Relaxed structures: P-4m2 InGaP2(100) [zincblende (110)] on P-4m2 InGaAs2(100) [zincblende (110)]

1 cell of InGaP2(100) on 1 of InGaAs2(100), with [010] along [010]; the film is strained by +3.9% and +3.6% in the plane and −2.0% along its normal. The learned potential PET-MAD placed the film on the substrate, for up to three pairs of terminations. DFT then relaxed up to 6 Å on each side of the interface, with the rest of the substrate held and the rest of the film rigid, and the same atoms of each slab alone.

The strained slab of P-4m2 InGaP2(100) [zincblende (110)] alone (6 Ga, 6 In and 12 P atoms), relaxed in r2SCAN+rVV10:
24
Lattice="4.1287 0 0 0 5.929 0 0 0 35.84" pbc="T T F"
P 2.049 4.446 7.009
Ga 4.114 5.468 7.691
In 2.051 2.884 9.057
P 4.115 1.344 9.206
P 2.051 4.5 11.092
Ga 4.116 5.837 11.151
P 4.115 1.313 13.077
In 2.049 2.879 13.077
P 2.05 4.529 15.03
Ga 4.112 5.854 15.03
P 4.115 1.313 16.984
In 2.049 2.879 16.983
P 2.05 4.529 18.937
Ga 4.112 5.854 18.937
P 4.115 1.313 20.89
In 2.049 2.879 20.89
P 2.05 4.529 22.843
Ga 4.112 5.854 22.843
P 4.119 1.288 24.8
In 2.054 2.869 24.772
P 2.059 4.513 26.788
Ga 4.123 5.835 26.792
In 2.055 2.47 28.269
P 4.121 1.155 28.822

The interface (12 As, 12 Ga, 12 In and 12 P atoms), relaxed in r2SCAN+rVV10:
48
Lattice="4.1287 0 0 0 5.929 0 0 0 60.48" pbc="T T F"
As 4.125 1.472 6.936
Ga 2.061 2.571 7.705
In 0.001 0.029 9.171
As 2.063 4.346 9.366
As 0.002 1.565 11.342
Ga 2.066 2.944 11.407
In 0 0 13.443
As 2.064 4.327 13.443
As 0 1.602 15.507
Ga 2.064 2.965 15.507
In 0 0 17.572
As 2.064 4.327 17.572
As 0 1.602 19.636
Ga 2.064 2.965 19.636
In 0 0 21.7
As 2.064 4.327 21.7
As 0 1.602 23.765
Ga 2.064 2.965 23.765
In 4.126 0.003 25.83
As 2.061 4.332 25.822
As 4.124 1.599 27.892
Ga 2.059 2.968 27.885
In 4.12 0.007 29.964
As 2.056 4.319 29.957
P 4.115 1.586 31.957
Ga 2.052 2.892 31.979
P 2.048 4.296 33.913
In 4.112 5.852 33.895
P 4.108 1.574 35.846
Ga 2.045 2.897 35.856
P 2.041 4.29 37.799
In 4.103 5.855 37.799
P 4.104 1.576 39.752
Ga 2.038 2.901 39.752
P 2.041 4.29 41.706
In 4.103 5.855 41.705
P 4.104 1.576 43.659
Ga 2.038 2.901 43.659
P 2.041 4.29 45.612
In 4.103 5.855 45.612
P 4.104 1.576 47.565
Ga 2.038 2.901 47.565
P 2.045 4.264 49.522
In 4.109 5.845 49.494
P 4.113 1.56 51.51
Ga 2.049 2.882 51.514
In 4.109 5.446 52.991
P 2.047 4.131 53.544

The interface (12 As, 12 Ga, 12 In and 12 P atoms), relaxed in r2SCAN+rVV10:
48
Lattice="4.1287 0 0 0 5.929 0 0 0 60.48" pbc="T T F"
As 4.125 1.472 6.84
Ga 2.061 2.571 7.608
In 0.001 0.029 9.074
As 2.063 4.346 9.269
As 0.002 1.565 11.245
Ga 2.066 2.944 11.311
In 0 0 13.346
As 2.064 4.327 13.346
As 0 1.602 15.411
Ga 2.064 2.965 15.411
In 0 0 17.475
As 2.064 4.327 17.475
As 0 1.602 19.539
Ga 2.064 2.965 19.539
In 0 0 21.604
As 2.064 4.327 21.604
As 0 1.602 23.668
Ga 2.064 2.965 23.668
As 2.057 4.346 25.703
In 4.121 0.019 25.753
Ga 2.054 2.978 27.742
As 4.118 1.614 27.83
As 2.049 4.353 29.768
In 4.113 0.013 29.911
In 2.04 2.902 31.958
P 4.104 1.387 32.06
P 2.035 4.575 33.894
Ga 4.1 5.89 33.954
P 4.094 1.361 35.885
In 2.031 2.923 35.855
P 2.026 4.563 37.815
Ga 4.089 5.887 37.815
P 4.092 1.347 39.769
In 2.025 2.913 39.769
P 2.026 4.563 41.722
Ga 4.089 5.887 41.722
P 4.092 1.347 43.675
In 2.025 2.913 43.675
P 2.026 4.563 45.628
Ga 4.089 5.887 45.628
P 4.092 1.347 47.582
In 2.025 2.913 47.581
Ga 4.095 5.866 49.505
P 2.032 4.53 49.564
P 4.099 1.371 51.448
In 2.037 2.91 51.592
Ga 4.096 5.515 52.978
P 2.034 4.475 53.64

The strained slab of P-4m2 InGaP2(100) [zincblende (110)] alone (6 Ga, 6 In and 12 P atoms), relaxed in r2SCAN+rVV10:
24
Lattice="4.1287 0 0 0 5.929 0 0 0 35.84" pbc="T T F"
P 4.086 1.2 7.023
In 2.022 2.517 7.569
P 2.026 4.563 9.046
Ga 4.09 5.891 9.043
P 4.091 1.333 11.044
In 2.026 2.908 11.053
P 2.026 4.563 12.996
Ga 4.089 5.887 12.996
P 4.092 1.347 14.95
In 2.025 2.913 14.95
P 2.026 4.563 16.903
Ga 4.089 5.887 16.903
P 4.092 1.347 18.856
In 2.025 2.913 18.856
P 2.026 4.563 20.809
Ga 4.089 5.887 20.809
P 4.092 1.347 22.763
In 2.025 2.913 22.762
P 2.032 4.53 24.745
Ga 4.095 5.866 24.686
P 4.099 1.371 26.629
In 2.037 2.91 26.773
Ga 4.096 5.515 28.159
P 2.034 4.475 28.821
